Relaxed point defects in ScSeBr (Pmmn)

Each is one defect in a periodic cell, named by the atoms that it adds and removes. Nearby atoms may have rearranged, and its site needn't be the most stable one. Unless it was free, the lattice is the bulk crystal's, which may come from another functional.

One Sc vacancy (Br16Sc15Se16, charge -3), relaxed in r2SCAN+rVV10:
47
Lattice="-7.6404 0 7.8161 -7.6404 0 -7.8161 -7.6404 -10.7201 0" pbc="T T T"
Sc -10.503 -4.022 -6.83
Br -12.411 -4.002 -4.958
Br -8.591 -4.047 -4.963
Br -16.364 -9.382 -4.841
Br -12.276 -9.383 -4.837
Br -14.321 -6.709 -2.904
Br -10.48 -6.635 -2.873
Br -10.522 -1.414 -2.871
Br -6.68 -1.341 -2.905
Sc -16.245 -6.718 -1.051
Sc -12.398 -6.716 -1.051
Sc -8.602 -1.336 -1.052
Sc -4.759 -1.336 -1.051
Sc -8.546 -6.806 -0.976
Sc -12.459 -1.248 -0.977
Se -19.978 -9.387 -0.906
Se -12.389 -9.386 -0.854
Se -8.665 -9.387 -0.91
Se -16.24 -4.025 -0.893
Se -12.402 -4.022 -0.897
Se -8.6 -4.028 -0.894
Se -4.762 -4.029 -0.896
Se -16.252 -9.388 -0.85
Se -14.322 -6.696 0.822
Se -6.681 -1.348 0.826
Se -18.124 -6.69 0.868
Se -10.515 -6.69 0.864
Se -6.681 -6.695 0.874
Se -14.32 -1.35 0.875
Se -10.486 -1.356 0.863
Se -2.875 -1.355 0.864
Sc -14.319 -9.383 0.997
Sc -6.68 -4.109 0.971
Sc -10.502 -4.022 0.986
Sc -14.319 -3.935 0.973
Sc -18.272 -9.383 1.109
Sc -10.371 -9.382 1.107
Br -16.193 -9.382 2.857
Br -12.447 -9.382 2.859
Br -12.41 -4.048 2.858
Br -8.592 -4.003 2.855
Br -14.318 -6.711 4.934
Br -10.523 -6.637 4.942
Br -10.48 -1.416 4.945
Br -6.68 -1.336 4.926
Sc -12.452 -6.807 6.844
Sc -8.544 -1.249 6.84

One Sc vacancy (Br16Sc15Se16, charge -2, atomic moments summing to 0.7 μB), loosely relaxed in r2SCAN+rVV10:
47
Lattice="-7.6404 0 7.8161 -7.6404 0 -7.8161 -7.6404 -10.7201 0" pbc="T T T"
Sc -10.5 -4.025 -6.807
Br -16.319 -9.382 -4.856
Br -12.323 -9.381 -4.854
Br -12.409 -4.007 -4.949
Br -8.593 -4.042 -4.949
Br -14.321 -6.719 -2.91
Br -10.471 -6.677 -2.884
Br -10.53 -1.373 -2.885
Br -6.681 -1.331 -2.909
Sc -16.242 -6.709 -1.065
Sc -12.4 -6.71 -1.065
Sc -8.603 -1.338 -1.066
Sc -4.759 -1.338 -1.066
Sc -8.547 -6.743 -0.997
Sc -12.451 -1.305 -0.996
Se -20.02 -9.382 -0.883
Se -16.281 -9.383 -0.855
Se -12.36 -9.383 -0.859
Se -8.621 -9.383 -0.883
Se -16.241 -4.029 -0.892
Se -12.401 -4.029 -0.894
Se -8.601 -4.016 -0.894
Se -4.759 -4.015 -0.895
Se -14.321 -6.704 0.817
Se -6.681 -1.35 0.819
Se -18.129 -6.695 0.858
Se -10.512 -6.696 0.858
Se -6.68 -6.712 0.862
Se -10.487 -1.357 0.86
Se -2.873 -1.358 0.859
Se -14.322 -1.34 0.857
Sc -14.319 -9.385 1.006
Sc -6.68 -4.108 0.997
Sc -10.502 -4.025 1.008
Sc -14.32 -3.942 0.999
Sc -18.267 -9.385 1.159
Sc -10.375 -9.386 1.157
Br -16.187 -9.383 2.87
Br -12.453 -9.383 2.872
Br -12.407 -4.042 2.868
Br -8.593 -4.007 2.866
Br -14.32 -6.705 4.92
Br -10.531 -6.678 4.932
Br -10.473 -1.376 4.931
Br -6.68 -1.346 4.923
Sc -12.453 -6.742 6.819
Sc -8.55 -1.305 6.818

One interstitial Br atom (Br17Sc16Se16, charge +1), relaxed in r2SCAN+rVV10:
49
Lattice="-7.6404 0 7.8161 -7.6404 0 -7.8161 -7.6404 -10.7201 0" pbc="T T T"
Sc -14.339 -9.348 -6.672
Sc -10.463 -3.994 -6.698
Br -8.563 -4.073 -4.873
Br -12.394 -3.975 -4.891
Br -16.167 -9.338 -4.831
Br -12.472 -9.349 -4.794
Br -10.441 -6.661 -2.892
Br -14.281 -6.408 -2.895
Br -10.538 -1.632 -2.929
Br -6.642 -1.561 -2.897
Br -15.081 -9.346 -1.467
Se -17.663 -9.354 -1.36
Sc -16.289 -6.758 -1.102
Sc -12.354 -6.646 -1.061
Sc -4.717 -1.334 -1.057
Sc -8.649 -1.245 -1.096
Se -20.147 -9.348 -0.97
Sc -8.557 -6.62 -1.015
Sc -12.422 -1.427 -1.046
Se -12.091 -9.349 -0.864
Se -8.466 -9.35 -0.83
Se -16.214 -4.025 -0.787
Se -12.39 -4.019 -0.778
Se -8.576 -3.956 -0.782
Se -4.752 -3.959 -0.779
Se -14.32 -6.728 0.806
Se -6.684 -1.248 0.81
Se -18.145 -6.684 0.867
Se -10.46 -6.665 0.886
Se -6.643 -6.658 0.885
Se -14.286 -1.317 0.889
Se -10.506 -1.299 0.868
Se -2.825 -1.313 0.888
Sc -14.01 -9.348 1.083
Sc -10.353 -9.35 1.099
Sc -14.316 -4.026 1.105
Sc -10.469 -3.988 1.124
Sc -6.669 -3.953 1.109
Sc -18.267 -9.351 1.227
Br -16.134 -9.348 2.704
Br -12.411 -4.002 2.927
Br -8.559 -3.895 2.942
Br -12.266 -9.346 2.969
Br -14.31 -6.652 4.929
Br -10.529 -6.34 4.883
Br -10.445 -1.318 4.927
Br -6.675 -1.324 4.931
Sc -12.414 -6.554 6.767
Sc -8.561 -1.362 6.804

One interstitial Br atom (Br17Sc16Se16, charge -1), loosely relaxed in r2SCAN+rVV10:
49
Lattice="-7.6404 0 7.8161 -7.6404 0 -7.8161 -7.6404 -10.7201 0" pbc="T T T"
Sc -10.494 -3.997 -6.851
Sc -14.136 -9.36 -6.503
Br -12.412 -7.874 -5.038
Br -12.413 -3.953 -4.999
Br -8.585 -3.984 -4.996
Br -16.231 -9.353 -4.878
Br -10.518 -1.266 -2.978
Br -14.365 -6.485 -2.881
Br -10.461 -6.485 -2.884
Br -6.724 -1.515 -2.881
Sc -16.247 -6.687 -1.108
Sc -12.411 -6.67 -1.069
Sc -8.584 -6.687 -1.106
Sc -12.413 -1.318 -1.122
Sc -8.602 -1.291 -1.114
Sc -4.774 -1.324 -1.061
Se -12.412 -9.356 -0.93
Se -16.235 -3.992 -0.931
Se -12.414 -3.996 -0.94
Se -8.59 -3.993 -0.93
Se -4.774 -3.995 -0.921
Se -16.332 -9.352 -0.777
Se -8.495 -9.351 -0.776
Se -20.053 -9.353 -0.748
Se -18.07 -6.61 0.727
Se -6.754 -6.61 0.724
Se -14.383 -1.373 0.701
Se -10.442 -1.372 0.701
Se -14.322 -6.683 0.804
Se -10.505 -6.683 0.808
Se -6.688 -1.298 0.808
Se -2.858 -1.298 0.806
Sc -14.359 -9.351 0.994
Sc -10.467 -9.351 0.996
Sc -14.328 -3.987 0.955
Sc -10.499 -3.986 0.955
Sc -6.694 -3.997 0.967
Sc -18.33 -9.36 1.314
Br -12.413 -9.347 2.828
Br -12.413 -4.035 2.809
Br -8.603 -3.983 2.822
Br -12.414 -0.134 2.773
Br -16.234 -9.353 2.935
Br -6.665 -1.267 4.837
Br -14.301 -6.715 4.862
Br -10.525 -6.715 4.855
Br -10.463 -1.514 4.938
Sc -12.41 -6.675 6.729
Sc -8.582 -1.29 6.701

One interstitial Se atom (Br16Sc16Se17, charge -2), loosely relaxed in r2SCAN+rVV10:
49
Lattice="-7.6404 0 7.8161 -7.6404 0 -7.8161 -7.6404 -10.7201 0" pbc="T T T"
Sc -10.435 -3.993 -6.822
Sc -14.173 -9.299 -6.584
Se -12.414 -7.592 -5.713
Br -8.523 -3.954 -4.969
Br -12.413 -3.928 -4.991
Br -12.411 -10.505 -4.891
Br -16.268 -9.385 -4.904
Br -14.288 -6.635 -3.002
Br -10.541 -6.634 -3.005
Br -10.516 -1.301 -2.96
Br -6.705 -1.515 -2.849
Sc -16.21 -6.704 -1.23
Sc -8.617 -6.702 -1.235
Sc -12.413 -6.706 -1.125
Sc -12.413 -1.307 -1.087
Sc -8.624 -1.306 -1.073
Se -16.202 -3.975 -0.954
Se -12.413 -4.015 -0.976
Se -8.625 -3.974 -0.953
Sc -4.774 -1.38 -1.017
Se -20.052 -9.406 -0.866
Se -12.413 -9.406 -0.935
Se -16.285 -9.368 -0.837
Se -8.541 -9.367 -0.839
Se -4.773 -4.06 -0.819
Se -14.269 -6.697 0.754
Se -10.557 -6.696 0.753
Se -17.682 -6.569 0.83
Se -7.144 -6.57 0.826
Se -14.339 -1.374 0.766
Se -10.486 -1.374 0.765
Se -6.703 -1.31 0.837
Se -2.844 -1.309 0.835
Sc -14.301 -4.002 0.931
Sc -10.526 -4.002 0.932
Sc -14.346 -9.347 0.976
Sc -10.479 -9.345 0.977
Sc -6.751 -3.993 0.995
Sc -18.291 -9.298 1.235
Br -12.413 -9.346 2.825
Br -12.414 -4.051 2.81
Br -8.663 -3.955 2.847
Br -16.197 -9.385 2.913
Br -6.67 -1.302 4.857
Br -14.183 -6.71 5.034
Br -10.642 -6.71 5.036
Br -10.48 -1.517 4.97
Sc -8.561 -1.306 6.744
Sc -12.412 -6.756 7.297

One interstitial Se atom (Br16Sc16Se17, charge -1, atomic moments summing to 0.7 μB), relaxed in r2SCAN+rVV10:
49
Lattice="-7.6404 0 7.8161 -7.6404 0 -7.8161 -7.6404 -10.7201 0" pbc="T T T"
Sc -10.444 -3.969 -6.761
Sc -14.195 -9.302 -6.656
Se -12.425 -7.298 -5.921
Br -12.411 -10.285 -4.879
Br -16.241 -9.413 -4.922
Br -8.521 -3.961 -4.935
Br -12.412 -3.876 -4.933
Br -14.285 -6.702 -3.011
Br -10.543 -6.703 -3.016
Br -10.504 -1.321 -2.954
Br -6.691 -1.494 -2.869
Sc -16.192 -6.734 -1.227
Sc -8.636 -6.735 -1.232
Sc -12.412 -6.719 -1.124
Sc -12.413 -1.333 -1.094
Sc -8.619 -1.332 -1.082
Se -12.412 -4.031 -0.956
Sc -4.773 -1.376 -1.035
Se -20.054 -9.407 -0.895
Se -12.411 -9.416 -0.917
Se -16.227 -4.014 -0.911
Se -8.597 -4.014 -0.911
Se -16.281 -9.389 -0.842
Se -8.546 -9.39 -0.843
Se -4.772 -4.065 -0.77
Se -14.265 -6.705 0.762
Se -10.559 -6.704 0.762
Se -14.329 -1.363 0.775
Se -10.495 -1.362 0.773
Se -6.701 -1.319 0.835
Se -2.844 -1.321 0.834
Se -17.648 -6.619 0.888
Se -7.181 -6.616 0.887
Sc -14.338 -9.356 0.996
Sc -10.487 -9.356 0.998
Sc -14.304 -4.006 0.957
Sc -10.522 -4.005 0.958
Sc -6.739 -3.965 1.056
Sc -18.274 -9.301 1.16
Br -12.413 -9.362 2.845
Br -12.413 -4.052 2.824
Br -16.225 -9.413 2.89
Br -8.663 -3.96 2.881
Br -6.68 -1.32 4.862
Br -14.205 -6.697 5.016
Br -10.619 -6.697 5.014
Br -10.493 -1.495 4.95
Sc -8.565 -1.334 6.736
Sc -12.412 -6.734 7.148

One interstitial Sc atom (Br16Sc17Se16, charge +3), loosely relaxed in r2SCAN+rVV10:
49
Lattice="-7.6404 0 7.8161 -7.6404 0 -7.8161 -7.6404 -10.7201 0" pbc="T T T"
Sc -14.414 -9.497 -6.843
Sc -10.42 -3.901 -6.839
Br -16.221 -9.38 -4.926
Br -12.417 -9.362 -4.882
Sc -12.432 -6.698 -4.925
Br -12.415 -4.035 -4.88
Br -8.612 -4.02 -4.922
Br -14.291 -6.699 -2.95
Br -10.543 -6.699 -2.955
Br -10.512 -1.361 -2.938
Br -6.684 -1.326 -2.941
Sc -12.417 -1.344 -1.105
Sc -8.596 -1.342 -1.131
Sc -4.778 -1.341 -1.108
Sc -16.285 -6.703 -0.98
Sc -8.567 -6.702 -1.003
Se -16.205 -9.357 -0.887
Se -8.627 -9.358 -0.891
Sc -12.415 -6.704 -0.908
Se -16.205 -4.047 -0.888
Se -8.626 -4.046 -0.889
Se -20.058 -9.372 -0.829
Se -12.418 -9.363 -0.846
Se -12.418 -4.04 -0.846
Se -4.776 -4.029 -0.825
Se -14.331 -1.359 0.824
Se -10.502 -1.359 0.823
Se -6.692 -1.321 0.823
Se -2.861 -1.32 0.821
Se -14.368 -6.701 0.868
Se -10.462 -6.7 0.868
Sc -18.064 -9.498 0.977
Se -18.209 -6.7 0.97
Se -6.628 -6.7 0.957
Sc -6.772 -3.902 0.976
Sc -14.307 -9.382 1.089
Sc -10.526 -9.38 1.085
Sc -14.308 -4.019 1.087
Sc -10.526 -4.019 1.085
Br -16.254 -9.382 2.892
Br -12.414 -9.375 2.925
Br -12.415 -4.028 2.924
Br -8.582 -4.022 2.89
Br -14.354 -6.7 4.945
Br -10.474 -6.7 4.944
Br -6.68 -1.363 4.877
Br -10.51 -1.329 4.877
Sc -12.413 -6.703 6.7
Sc -8.596 -1.343 6.685

One interstitial Sc atom (Br16Sc17Se16, charge +2, atomic moments summing to 0.7 μB), relaxed in r2SCAN+rVV10:
49
Lattice="-7.6404 0 7.8161 -7.6404 0 -7.8161 -7.6404 -10.7201 0" pbc="T T T"
Sc -14.404 -9.463 -6.84
Sc -10.435 -3.943 -6.846
Br -16.229 -9.374 -4.931
Br -12.42 -9.409 -4.898
Sc -12.42 -6.697 -4.929
Br -12.416 -3.985 -4.902
Br -8.609 -4.019 -4.933
Br -14.292 -6.695 -2.942
Br -10.541 -6.697 -2.942
Br -10.511 -1.34 -2.925
Br -6.684 -1.342 -2.927
Sc -12.416 -1.336 -1.088
Sc -8.595 -1.341 -1.1
Sc -4.777 -1.347 -1.089
Sc -16.287 -6.703 -0.976
Sc -8.549 -6.703 -0.98
Se -16.203 -9.363 -0.894
Se -12.418 -9.365 -0.862
Se -8.633 -9.364 -0.898
Sc -12.418 -6.704 -0.914
Se -16.196 -4.036 -0.894
Se -12.417 -4.034 -0.856
Se -8.638 -4.035 -0.896
Se -20.056 -9.368 -0.839
Se -4.779 -4.03 -0.847
Se -14.327 -1.354 0.839
Se -10.506 -1.356 0.839
Se -6.688 -1.331 0.841
Se -2.865 -1.333 0.841
Se -14.365 -6.702 0.874
Se -10.469 -6.705 0.873
Sc -18.071 -9.466 0.981
Se -18.197 -6.704 0.955
Se -6.636 -6.701 0.952
Sc -6.762 -3.942 0.973
Sc -14.31 -9.393 1.064
Sc -10.523 -9.394 1.062
Sc -14.31 -4.013 1.07
Sc -10.523 -4.015 1.069
Br -16.246 -9.375 2.887
Br -12.416 -9.368 2.907
Br -12.416 -4.031 2.913
Br -8.587 -4.021 2.886
Br -14.354 -6.7 4.941
Br -10.478 -6.706 4.942
Br -10.51 -1.344 4.89
Br -6.682 -1.342 4.892
Sc -12.417 -6.7 6.709
Sc -8.598 -1.341 6.717

Br in place of one Sc atom (Br17Sc15Se16, charge +2), relaxed in r2SCAN+rVV10:
48
Lattice="-7.6404 0 7.8161 -7.6404 0 -7.8161 -7.6404 -10.7201 0" pbc="T T T"
Br -14.321 -9.384 -6.937
Sc -10.504 -4.017 -6.725
Br -16.253 -9.385 -4.916
Br -12.396 -9.385 -4.91
Br -12.396 -4.034 -4.86
Br -8.61 -4.001 -4.862
Br -10.515 -6.804 -2.936
Br -14.323 -6.714 -2.905
Br -6.682 -1.328 -2.898
Br -10.485 -1.242 -2.942
Sc -12.383 -1.457 -1.162
Sc -16.233 -6.719 -1.069
Sc -12.415 -6.719 -1.067
Sc -8.618 -6.583 -1.148
Sc -8.59 -1.321 -1.063
Sc -4.776 -1.32 -1.061
Se -20.103 -9.377 -0.83
Se -16.273 -9.38 -0.821
Se -12.373 -9.38 -0.827
Se -8.547 -9.381 -0.824
Se -16.201 -4.039 -0.797
Se -12.447 -4.038 -0.798
Se -8.563 -3.998 -0.795
Se -4.803 -3.996 -0.794
Se -6.682 -6.68 0.707
Se -14.323 -1.362 0.687
Se -18.159 -6.694 0.81
Se -10.487 -6.694 0.811
Se -10.524 -1.343 0.806
Se -2.841 -1.343 0.808
Se -14.324 -6.734 0.856
Se -6.684 -1.306 0.868
Sc -18.1 -9.378 1.149
Sc -14.319 -9.38 1.081
Sc -10.503 -4.017 1.09
Sc -10.555 -9.376 1.151
Sc -14.325 -4.151 1.192
Sc -6.683 -3.894 1.188
Br -16.204 -9.377 2.943
Br -12.443 -9.377 2.953
Br -12.398 -3.999 2.953
Br -8.611 -4.033 2.955
Br -6.683 -1.356 4.845
Br -10.494 -6.801 4.88
Br -14.323 -6.676 4.855
Br -10.523 -1.243 4.876
Sc -12.388 -6.58 6.669
Sc -8.624 -1.46 6.655

Br in place of one Sc atom (Br17Sc15Se16, charge -2), relaxed in r2SCAN+rVV10:
48
Lattice="-7.6404 0 7.8161 -7.6404 0 -7.8161 -7.6404 -10.7201 0" pbc="T T T"
Sc -10.505 -4.029 -6.835
Br -8.6 -4.075 -4.978
Br -12.41 -3.986 -4.98
Br -14.324 -9.381 -4.873
Br -16.826 -9.386 -4.683
Br -11.825 -9.379 -4.686
Br -10.458 -6.607 -2.889
Br -14.32 -6.509 -2.912
Br -10.551 -1.453 -2.892
Br -6.682 -1.537 -2.919
Sc -16.249 -6.668 -1.093
Sc -12.398 -6.669 -1.086
Sc -8.608 -1.396 -1.097
Sc -4.758 -1.393 -1.096
Se -16.203 -9.388 -0.997
Se -12.442 -9.387 -1.001
Sc -8.539 -6.792 -0.999
Sc -12.468 -1.276 -0.994
Se -20.039 -9.391 -0.859
Se -16.253 -4.017 -0.905
Se -12.392 -4.017 -0.906
Se -8.616 -4.04 -0.91
Se -4.747 -4.037 -0.915
Se -8.608 -9.392 -0.848
Se -18.118 -6.708 0.831
Se -14.326 -6.721 0.781
Se -10.525 -6.708 0.835
Se -6.682 -6.636 0.838
Se -14.322 -1.418 0.849
Se -10.475 -1.352 0.833
Se -2.89 -1.354 0.834
Se -6.684 -1.34 0.775
Sc -18.12 -9.391 0.862
Sc -14.321 -9.392 0.9
Sc -10.531 -9.392 0.868
Sc -6.679 -4.067 0.956
Sc -14.322 -3.988 0.968
Sc -10.502 -4.028 0.983
Br -16.171 -9.386 2.781
Br -12.48 -9.387 2.789
Br -12.405 -4.073 2.841
Br -8.593 -3.983 2.833
Br -14.323 -6.75 4.904
Br -10.549 -6.602 4.921
Br -10.456 -1.445 4.926
Br -6.682 -1.32 4.909
Sc -12.465 -6.79 6.815
Sc -8.537 -1.276 6.824

Br in place of one Sc atom (Br17Sc15Se16, charge -4), relaxed in r2SCAN+rVV10:
48
Lattice="-7.6404 0 7.8161 -7.6404 0 -7.8161 -7.6404 -10.7201 0" pbc="T T T"
Sc -10.437 -4.003 -6.834
Br -15.208 -9.6 -5.85
Br -8.509 -4.073 -4.996
Br -12.363 -4.03 -4.97
Br -12.046 -9.375 -4.746
Br -17.441 -8.974 -3.852
Br -14.291 -6.774 -2.955
Br -10.455 -6.586 -2.921
Br -10.452 -1.561 -2.922
Br -6.622 -1.311 -2.912
Sc -16.263 -6.738 -1.16
Se -8.75 -9.395 -1.129
Sc -12.35 -6.784 -1.072
Sc -8.553 -1.364 -1.072
Sc -12.396 -1.278 -1.086
Sc -8.524 -6.864 -1.043
Se -12.328 -4.093 -0.973
Sc -4.718 -1.298 -1.007
Se -19.954 -9.384 -0.934
Se -16.242 -9.417 -0.853
Se -16.205 -4.031 -0.922
Se -8.551 -4.049 -0.93
Se -12.288 -9.401 -0.812
Se -4.739 -3.97 -0.844
Se -14.323 -6.732 0.743
Se -14.216 -1.5 0.701
Se -18.088 -6.696 0.816
Se -6.655 -6.635 0.814
Se -10.467 -1.386 0.806
Se -6.675 -1.352 0.816
Sc -14.305 -9.395 0.938
Se -10.45 -6.727 0.858
Sc -10.46 -4.065 0.923
Sc -14.261 -4.037 0.872
Se -2.773 -1.341 0.875
Sc -6.652 -4.07 0.961
Sc -18.216 -9.401 1.064
Sc -10.041 -9.387 1.437
Br -12.607 -9.559 2.805
Br -16.161 -9.376 2.825
Br -12.387 -4.022 2.783
Br -8.572 -3.99 2.829
Br -6.65 -1.398 4.838
Br -14.278 -6.688 4.879
Br -10.489 -1.504 4.924
Br -10.61 -6.088 5.012
Sc -12.441 -6.784 6.826
Sc -8.515 -1.231 6.753

Br in place of one Sc atom (Br17Sc15Se16, charge +1, atomic moments summing to 0.7 μB), relaxed in r2SCAN+rVV10:
48
Lattice="-7.6404 0 7.8161 -7.6404 0 -7.8161 -7.6404 -10.7201 0" pbc="T T T"
Br -14.323 -9.383 -6.885
Sc -10.504 -4.017 -6.74
Br -16.28 -9.382 -4.876
Br -12.369 -9.382 -4.872
Br -12.404 -3.987 -4.898
Br -8.601 -4.048 -4.901
Br -10.477 -6.817 -2.914
Br -14.324 -6.727 -2.913
Br -6.682 -1.317 -2.91
Br -10.525 -1.227 -2.915
Sc -16.246 -6.73 -1.071
Sc -12.402 -6.73 -1.071
Sc -8.588 -6.551 -1.095
Sc -12.417 -1.489 -1.103
Sc -8.601 -1.31 -1.068
Sc -4.765 -1.31 -1.066
Se -16.249 -4.081 -0.864
Se -12.399 -4.082 -0.866
Se -8.609 -3.957 -0.86
Se -4.758 -3.958 -0.862
Se -20.156 -9.38 -0.768
Se -16.298 -9.38 -0.825
Se -12.348 -9.38 -0.83
Se -8.491 -9.378 -0.765
Se -6.684 -6.497 0.745
Se -14.323 -1.543 0.732
Se -14.324 -6.754 0.831
Se -18.166 -6.694 0.828
Se -10.481 -6.695 0.828
Se -10.528 -1.341 0.824
Se -6.684 -1.283 0.843
Se -2.837 -1.343 0.824
Sc -14.321 -9.379 1.042
Sc -14.322 -4.142 1.098
Sc -10.505 -4.017 1.075
Sc -6.683 -3.897 1.097
Sc -18.12 -9.376 1.161
Sc -10.531 -9.377 1.16
Br -16.193 -9.377 2.927
Br -12.453 -9.378 2.932
Br -12.406 -4.048 2.918
Br -8.603 -3.986 2.916
Br -10.533 -6.817 4.902
Br -14.324 -6.69 4.883
Br -6.681 -1.346 4.876
Br -10.482 -1.227 4.902
Sc -12.421 -6.553 6.722
Sc -8.588 -1.488 6.713

Br in place of one Sc atom (Br17Sc15Se16, charge -1, atomic moments summing to 0.7 μB), relaxed in r2SCAN+rVV10:
48
Lattice="-7.6404 0 7.8161 -7.6404 0 -7.8161 -7.6404 -10.7201 0" pbc="T T T"
Sc -10.504 -4.03 -6.813
Br -8.597 -4.069 -4.971
Br -12.411 -3.993 -4.969
Br -14.325 -9.38 -4.871
Br -16.819 -9.384 -4.671
Br -11.831 -9.38 -4.672
Br -10.455 -6.622 -2.897
Br -14.322 -6.515 -2.922
Br -6.682 -1.533 -2.929
Br -10.554 -1.433 -2.898
Sc -16.244 -6.671 -1.106
Sc -12.403 -6.671 -1.103
Sc -8.602 -1.393 -1.111
Sc -4.764 -1.39 -1.109
Se -16.226 -9.389 -0.996
Se -12.418 -9.388 -1.002
Sc -8.539 -6.748 -1.029
Sc -12.47 -1.315 -1.026
Se -16.255 -4.026 -0.9
Se -12.39 -4.025 -0.903
Se -8.618 -4.032 -0.907
Se -4.747 -4.03 -0.91
Se -20.087 -9.389 -0.839
Se -8.56 -9.391 -0.831
Se -18.123 -6.711 0.821
Se -14.325 -6.721 0.781
Se -10.52 -6.711 0.823
Se -6.682 -6.655 0.83
Se -14.323 -1.402 0.838
Se -10.48 -1.352 0.821
Se -2.884 -1.353 0.821
Se -6.684 -1.341 0.779
Sc -18.117 -9.392 0.906
Sc -14.319 -9.39 0.915
Sc -10.535 -9.393 0.908
Sc -6.681 -4.069 0.983
Sc -14.321 -3.986 0.99
Sc -10.504 -4.03 1.004
Br -16.165 -9.387 2.791
Br -12.482 -9.388 2.799
Br -12.407 -4.067 2.85
Br -8.594 -3.991 2.844
Br -14.323 -6.735 4.887
Br -10.551 -6.619 4.914
Br -10.455 -1.429 4.92
Br -6.682 -1.334 4.887
Sc -12.464 -6.745 6.785
Sc -8.535 -1.317 6.791

Br in place of one Sc atom (Br17Sc15Se16, charge -3, atomic moments summing to 0.8 μB), loosely relaxed in r2SCAN+rVV10:
48
Lattice="-7.6404 0 7.8161 -7.6404 0 -7.8161 -7.6404 -10.7201 0" pbc="T T T"
Sc -10.471 -4.023 -6.81
Br -15.471 -10.347 -5.526
Br -8.518 -4.029 -4.987
Br -12.388 -4.002 -4.947
Br -12.151 -9.405 -4.832
Br -17.01 -8.447 -4.309
Br -10.4 -1.378 -2.983
Br -14.298 -6.683 -2.914
Br -10.446 -6.631 -2.93
Br -6.593 -1.442 -2.878
Sc -16.243 -6.702 -1.055
Sc -12.357 -6.742 -1.109
Sc -8.542 -1.351 -1.074
Sc -12.35 -1.24 -1.149
Se -19.926 -9.373 -0.964
Se -8.674 -9.399 -1.016
Sc -8.534 -6.82 -1.018
Se -12.354 -4.043 -0.973
Sc -4.721 -1.336 -1.026
Se -16.201 -9.385 -0.896
Se -16.216 -4.028 -0.894
Se -8.561 -4.036 -0.924
Se -12.277 -9.406 -0.824
Se -4.773 -4.011 -0.819
Se -14.201 -1.469 0.652
Se -14.288 -6.722 0.788
Se -10.507 -6.692 0.791
Se -10.464 -1.364 0.777
Se -6.666 -1.354 0.821
Se -2.814 -1.378 0.818
Sc -14.27 -9.405 0.95
Se -18.096 -6.703 0.891
Se -6.726 -6.713 0.914
Sc -14.27 -4.03 0.914
Sc -10.478 -4.04 0.922
Sc -6.681 -4.116 0.997
Sc -18.211 -9.398 1.061
Sc -10.175 -9.41 1.211
Br -12.445 -9.499 2.807
Br -16.143 -9.387 2.812
Br -12.386 -4.022 2.795
Br -8.606 -3.992 2.839
Br -6.65 -1.347 4.824
Br -14.282 -6.715 4.93
Br -10.48 -1.468 4.903
Br -10.651 -6.176 5.108
Sc -8.533 -1.27 6.714
Sc -12.484 -6.789 6.919

Se in place of one Sc atom (Br16Sc15Se17, charge +1), relaxed in r2SCAN+rVV10:
48
Lattice="-7.6404 0 7.8161 -7.6404 0 -7.8161 -7.6404 -10.7201 0" pbc="T T T"
Se -14.323 -9.412 -6.991
Sc -10.506 -4.025 -6.737
Br -16.253 -9.396 -4.918
Br -12.393 -9.397 -4.918
Br -12.413 -4.044 -4.889
Br -8.597 -3.998 -4.885
Br -10.498 -6.768 -2.899
Br -14.323 -6.73 -2.891
Br -10.506 -1.286 -2.906
Br -6.682 -1.329 -2.893
Sc -16.236 -6.73 -1.051
Sc -12.412 -6.73 -1.051
Sc -8.595 -6.615 -1.08
Sc -12.403 -1.437 -1.095
Sc -8.591 -1.326 -1.052
Sc -4.774 -1.326 -1.052
Se -20.119 -9.388 -0.826
Se -16.267 -9.386 -0.814
Se -12.379 -9.386 -0.815
Se -8.527 -9.386 -0.826
Se -16.21 -4.045 -0.812
Se -12.437 -4.046 -0.814
Se -8.584 -4.004 -0.827
Se -4.782 -4.004 -0.828
Se -6.682 -6.751 0.799
Se -18.15 -6.703 0.841
Se -10.495 -6.703 0.84
Se -10.514 -1.353 0.833
Se -2.852 -1.354 0.834
Se -14.324 -1.289 0.786
Se -14.324 -6.728 0.871
Se -6.683 -1.345 0.867
Sc -18.135 -9.386 1.148
Sc -14.322 -9.403 1.075
Sc -10.511 -9.387 1.148
Sc -14.322 -4.121 1.133
Sc -10.502 -4.025 1.079
Sc -6.683 -3.985 1.109
Br -16.208 -9.388 2.937
Br -12.438 -9.388 2.938
Br -12.408 -3.998 2.934
Br -8.594 -4.044 2.926
Br -10.507 -6.768 4.916
Br -14.322 -6.684 4.898
Br -6.683 -1.378 4.891
Br -10.501 -1.286 4.909
Sc -12.408 -6.616 6.736
Sc -8.605 -1.436 6.721

Se in place of one Sc atom (Br16Sc15Se17, charge -1), loosely relaxed in r2SCAN+rVV10:
48
Lattice="-7.6404 0 7.8161 -7.6404 0 -7.8161 -7.6404 -10.7201 0" pbc="T T T"
Sc -10.503 -4.018 -6.802
Se -14.323 -9.38 -6.674
Br -8.598 -4.08 -4.964
Br -12.41 -3.953 -4.964
Br -16.394 -9.38 -4.767
Br -12.256 -9.379 -4.765
Br -10.432 -6.781 -2.886
Br -14.324 -6.742 -2.93
Br -10.572 -1.258 -2.889
Br -6.683 -1.303 -2.932
Sc -16.261 -6.728 -1.083
Sc -12.387 -6.73 -1.083
Sc -8.619 -1.312 -1.085
Sc -4.749 -1.313 -1.084
Sc -8.536 -6.589 -1.027
Sc -12.47 -1.453 -1.03
Se -16.277 -4.094 -0.941
Se -12.37 -4.096 -0.942
Se -8.638 -3.946 -0.941
Se -4.728 -3.947 -0.943
Se -16.319 -9.379 -0.837
Se -12.328 -9.381 -0.841
Se -20.23 -9.38 -0.597
Se -8.417 -9.379 -0.597
Se -14.324 -6.77 0.793
Se -18.155 -6.689 0.837
Se -10.491 -6.69 0.836
Se -6.683 -6.411 0.77
Se -14.324 -1.628 0.765
Se -10.515 -1.348 0.835
Se -6.685 -1.269 0.795
Se -2.85 -1.348 0.833
Sc -14.321 -9.38 0.975
Sc -14.323 -4.138 0.974
Sc -10.505 -4.017 1.015
Sc -6.682 -3.899 0.972
Sc -18.163 -9.377 1.167
Sc -10.486 -9.379 1.165
Br -16.164 -9.379 2.896
Br -12.482 -9.379 2.899
Br -12.41 -4.08 2.853
Br -8.596 -3.953 2.851
Br -10.576 -6.783 4.929
Br -14.323 -6.727 4.891
Br -10.436 -1.257 4.93
Br -6.682 -1.31 4.887
Sc -12.471 -6.591 6.79
Sc -8.536 -1.452 6.785
